Relaxed point defects in Gd2W4O15 (P21/c)

Each is one defect in a periodic cell, named by the atoms that it adds and removes. Nearby atoms may have rearranged, and its site needn't be the most stable one. Unless it was free, the lattice is the bulk crystal's, which may come from another functional.

One interstitial Br atom (BrGd8O60W16, net moment 1 μB), relaxed in r2SCAN with the lattice free:
85
Lattice="-3.8724 0.0399 -10.4282 0.9597 -9.8103 20.9119 0.9356 9.6668 20.8458" pbc="T T T"
O -2.05 -0.738 -1.795
O -2.97 -3.606 -1.092
W -2.814 2.546 0.21
O -2.929 -1.676 1.074
O -1.988 1.306 1.226
Gd -2.81 -0.239 2.9
O -0.481 0.297 3.136
W -1.806 -3.912 3.579
O -1.818 -2.16 3.723
O -1.456 4.849 5.246
O 0.251 -1.501 6.092
O -1.127 2.121 6.755
W -1.126 3.877 6.824
O -2.4 -0.293 7.401
Gd -0.083 0.211 7.574
O -1.888 -5.065 8.118
O -1.92 4.512 8.261
O -0.916 -1.312 9.28
O 0.104 1.711 9.383
W -0.075 -2.54 10.311
O -1.273 -3.467 11.228
O -1.142 6.264 11.256
O -0.023 3.425 11.661
O -2.54 -7.188 12.01
W -2.619 0.911 12.04
O -2.648 2.67 12.034
W -2.601 -8.949 12.14
O -0.915 0.533 12.273
Gd -1.63 -5.185 12.746
Gd -1.645 4.623 12.792
O 0.373 -4.353 13.75
O 0.374 5.344 13.82
O -2.37 6.184 14.435
O -2.377 -3.635 14.474
O -0.615 -1.296 14.546
O -1.56 -6.555 14.62
O -0.513 8.431 14.615
O -1.561 3.23 14.662
O 0.666 1.451 14.782
W -1.548 -2.426 15.528
W -1.501 7.309 15.548
W -0.461 -7.382 15.735
W -0.498 2.345 15.769
O 0.409 -6.141 16.713
O -0.465 -3.258 16.657
O -1.455 1.217 16.732
O -0.469 6.41 16.673
O -1.377 -8.504 16.753
O 0.406 3.487 16.838
O -2.337 4.23 17.44
O -2.333 -5.523 17.564
Gd -0.342 -4.655 18.493
Gd -0.368 5.006 18.528
O -1.051 -0.594 18.956
W 0.645 -0.976 19.247
Br 0.565 -7.804 19.339
O 0.635 -2.734 19.314
O 0.68 6.897 19.339
W 0.6 8.647 19.353
O -2.02 -3.576 19.679
O -0.707 3.297 20.031
O -0.776 -6.002 20.395
O 0.942 -0.009 20.835
W -1.898 2.405 20.991
O 0.832 9.255 21.128
O -1.832 -1.712 21.884
O -1.076 1.221 22.078
O -0.056 5.163 22.978
O -0.067 -4.759 23.118
Gd -1.814 -0.348 23.773
O 0.485 0.165 23.892
W -0.834 -4.056 24.544
O -0.826 -2.297 24.559
O -2.214 1.432 25.186
O -0.466 4.746 25.952
O 1.132 -1.588 26.926
O -0.218 2.093 27.597
W -0.168 3.854 27.577
O -1.513 -0.458 28.386
Gd 0.777 0.13 28.43
O 0.044 -1.351 30.215
O 0.93 1.505 30.281
W 0.937 -2.575 31.195
O 0.999 3.487 32.368
O 0.033 0.315 33.225
